Relaxed structures from a DFT study of ZrCp(NMe2)3 adsorbed on dried amorphous SiO2, with strained, exposed Si and 1.4 free OH per nm²

They can include metastable forms and reference structures, such as a clean host or a free molecule. Learned potentials proposed many of the starting structures, and made any amorphous part.

A slab (C11H31N3O58Si29Zr), relaxed in r2SCAN+rVV10 with the first 34 atoms held:
133
Lattice="12.0481 0 0 -0.1842 12.0409 0 0 0 34" pbc="T T F"
H 6.495 8.504 5
H 1.397 2.37 5.221
H 5.891 4.253 5.189
H 11.44 11.547 5.236
O 0.269 11.591 5.618
O 0.771 2.226 5.933
O 8.161 3.645 6.092
H 10.633 4.226 6.212
Si 6.606 3.958 6.436
Si 6.571 8.685 6.449
Si 0.771 0.764 6.654
O 7.192 10.182 6.744
H 2.94 4.14 6.884
Si 9.444 3.98 7.027
O 5.941 2.668 7.147
O 7.549 7.546 7.092
O 5.076 8.57 7.086
O 2.237 0.405 7.21
O 6.488 5.182 7.481
O 9.145 0.083 7.704
O 11.695 0.874 7.784
O 9.067 5.368 7.81
O 3.884 10.753 7.875
O 9.703 2.679 7.951
Si 7.654 6.183 7.968
Si 7.948 10.878 8
Si 3.326 0.06 8.346
Si 10.2 1.178 8.301
Si 4.285 9.267 8.312
O 8.806 9.659 8.647
O 2.967 8.441 8.835
O 6.863 11.426 9.101
O 5.329 9.28 9.562
O 2.308 11.819 9.685
Si 2.917 4.258 8.364
O 2.992 5.857 8.508
Si 5.337 2.519 8.644
O 4.491 1.14 8.655
O 4.284 3.679 9.005
O 1.681 3.595 9.23
O 7.36 6.473 9.522
Si 2.885 7.025 9.588
O 6.576 2.713 9.667
O 10.314 1.037 9.9
Si 9.257 9.546 10.21
O 1.455 6.805 10.32
O 10.764 10.032 10.491
O 4.175 7.058 10.588
O 9.067 8.037 10.739
Si 7.141 11.588 10.674
Si 1.292 3.239 10.786
O 9.086 3.178 10.813
Si 7.562 2.595 10.942
Si 7.779 7.085 10.947
Si 5.06 8.393 10.928
O 11.745 2.983 10.982
O 8.24 10.48 11.045
O 7.873 1.006 11.065
Si 10.344 2.152 11.083
Si 2.069 0.256 11.18
O 2.099 1.897 11.264
O 6.496 7.931 11.528
O 0.363 11.851 11.503
O 5.865 11.46 11.65
O 1.692 4.559 11.694
Si 1.22 6.128 11.771
Si 11.43 10.605 11.864
O 8.172 5.943 11.999
O 4.205 9.246 11.989
O 6.882 3.169 12.274
O 11.733 6.17 12.311
O 2.877 11.59 12.269
O 0.365 9.417 12.4
O 10.182 1.405 12.506
O 2.001 7.179 12.764
O 10.265 11.024 12.905
Si 3.624 10.345 13.021
Si 6.145 11.858 13.227
Si 1.266 8.511 13.393
Si 9.449 0.26 13.487
O 7.76 11.508 13.509
Si 8.331 5.762 13.606
O 6.144 1.344 13.659
H 6.842 7.404 13.797
Si 7.206 2.75 13.861
Si 11.4 6.426 13.899
O 2.482 9.509 13.906
O 4.901 10.947 13.889
O 8.146 4.237 14.067
O 9.797 6.362 14.073
O 8.531 1.778 14.249
O 7.215 6.705 14.342
O 0.121 7.812 14.378
H 11.895 4.356 14.46
H -0.06 12.008 14.468
H 11.666 1.651 14.615
O 0.036 5.237 14.795
C 11.601 0.67 15.082
N 10.188 0.232 15.182
H 10.711 10.264 15.22
H 5.68 4.892 15.523
H 5.224 1.297 15.609
N 6.578 2.963 15.609
H 6.75 0.003 15.656
H 4.461 2.872 15.714
H 9.032 10.466 15.722
C 10.023 10.912 15.769
C 5.326 2.282 16.035
H 0.005 0.702 16.075
C 6.411 4.347 16.123
H 7.335 4.906 16.108
Zr 8.67 1.743 16.314
H 9.677 4.731 16.307
H 11.622 2.928 16.44
H 7.022 10.502 16.382
C 6.725 11.534 16.608
H 10.342 10.968 16.813
C 9.73 3.918 17.016
H 5.308 2.221 17.127
C 10.744 2.944 17.062
H 6.036 4.299 17.147
H 5.752 11.508 17.114
N 7.903 0.198 17.398
C 8.796 3.612 18.037
C 10.44 2.031 18.11
H 7.901 4.168 18.266
H 11.03 1.171 18.393
H 8.194 10.473 18.424
C 7.962 11.526 18.631
C 9.25 2.47 18.725
H 8.798 11.95 19.182
H 7.074 11.537 19.279
H 8.741 1.999 19.55

A slab (C11H31N3O58Si29Zr), relaxed in r2SCAN+rVV10 with the first 34 atoms held:
133
Lattice="12.0481 0 0 -0.1842 12.0409 0 0 0 34" pbc="T T F"
H 6.495 8.504 5
H 1.397 2.37 5.221
H 5.891 4.253 5.189
H 11.44 11.547 5.236
O 0.269 11.591 5.618
O 0.771 2.226 5.933
O 8.161 3.645 6.092
H 10.633 4.226 6.212
Si 6.606 3.958 6.436
Si 6.571 8.685 6.449
Si 0.771 0.764 6.654
O 7.192 10.182 6.744
H 2.94 4.14 6.884
Si 9.444 3.98 7.027
O 5.941 2.668 7.147
O 7.549 7.546 7.092
O 5.076 8.57 7.086
O 2.237 0.405 7.21
O 6.488 5.182 7.481
O 9.145 0.083 7.704
O 11.695 0.874 7.784
O 9.067 5.368 7.81
O 3.884 10.753 7.875
O 9.703 2.679 7.951
Si 7.654 6.183 7.968
Si 7.948 10.878 8
Si 3.326 0.06 8.346
Si 10.2 1.178 8.301
Si 4.285 9.267 8.312
O 8.806 9.659 8.647
O 2.967 8.441 8.835
O 6.863 11.426 9.101
O 5.329 9.28 9.562
O 2.308 11.819 9.685
Si 3.087 4.312 8.331
O 3.15 5.903 8.506
Si 5.371 2.487 8.628
O 4.471 1.152 8.663
O 4.431 3.727 9.014
O 1.867 3.622 9.132
O 6.691 2.562 9.537
O 7.325 6.412 9.538
Si 2.863 7.036 9.589
O 10.431 1.142 9.892
O 1.381 6.769 10.199
Si 9.091 9.456 10.252
O 11.787 3.372 10.459
Si 1.346 3.355 10.639
O 10.55 10.035 10.574
O 9.127 3.246 10.687
O 4.057 7.135 10.691
Si 7.107 11.57 10.731
Si 7.713 2.446 10.751
O 8.96 7.934 10.79
O 8.126 0.894 10.903
Si 10.541 2.44 10.859
Si 7.66 6.978 11.011
Si 4.996 8.447 10.972
Si 1.939 0.307 11.098
O 8.01 10.298 11.116
O 1.944 1.941 11.194
O 0.24 11.86 11.251
O 1.751 4.612 11.62
O 6.395 7.867 11.559
Si 1.13 6.127 11.67
Si 11.312 10.722 11.815
O 5.934 11.704 11.855
O 4.198 9.398 12.012
O 6.94 2.888 12.075
O 7.95 5.808 12.096
O 11.652 6.047 12.224
O 2.61 11.598 12.237
O 10.834 1.989 12.371
O 0.124 9.518 12.476
O 1.828 7.249 12.641
O 10.297 11.468 12.849
Si 3.376 10.398 13.009
Si 1.04 8.509 13.346
Si 10.25 0.936 13.465
Si 7.441 2.415 13.543
Si 5.89 11.853 13.521
O 8.715 1.42 13.67
Si 8.204 5.442 13.675
Si 11.315 6.224 13.829
O 2.278 9.48 13.848
O 4.435 11.205 13.935
O 6.211 1.411 13.989
O 9.733 5.928 14.011
O 7.921 3.88 14.136
H 6.706 7.026 14.163
O -0.075 7.694 14.265
O 7.018 11.015 14.276
H 0.385 11.795 14.358
O 7.172 6.302 14.586
O 0.006 5.086 14.725
H 8.845 8.145 14.819
H 5.566 8.708 14.825
H 10.322 10.37 14.896
N 11.03 1.005 14.961
H 1.084 1.319 15.006
C 0.342 0.515 15.107
H 0.877 5.298 15.065
H 4.045 8.692 15.709
C 9.053 8.734 15.697
C 9.845 9.902 15.741
C 5.133 8.592 15.826
H 9.635 2.281 15.879
H 11.297 2.894 15.9
C 10.681 1.99 15.974
H 0.478 0.052 16.092
H 5.342 7.57 16.179
Zr 7.413 10.54 16.22
H 5.671 0.356 16.445
N 5.653 9.607 16.717
H 6.471 1.865 16.901
H 10.819 1.559 16.972
C 8.582 8.465 17.006
C 9.847 10.374 17.067
C 6.267 0.836 17.228
H 7.948 7.638 17.29
H 10.348 11.264 17.414
N 7.493 0.096 17.498
C 9.067 9.487 17.853
H 3.94 9.684 17.941
C 5.029 9.544 18.017
H 5.632 0.887 18.125
H 8.509 1.73 18.366
H 5.195 8.571 18.509
C 8.213 0.696 18.594
H 5.427 10.323 18.67
H 9.112 0.13 18.83
H 8.863 9.584 18.91
H 7.589 0.735 19.5
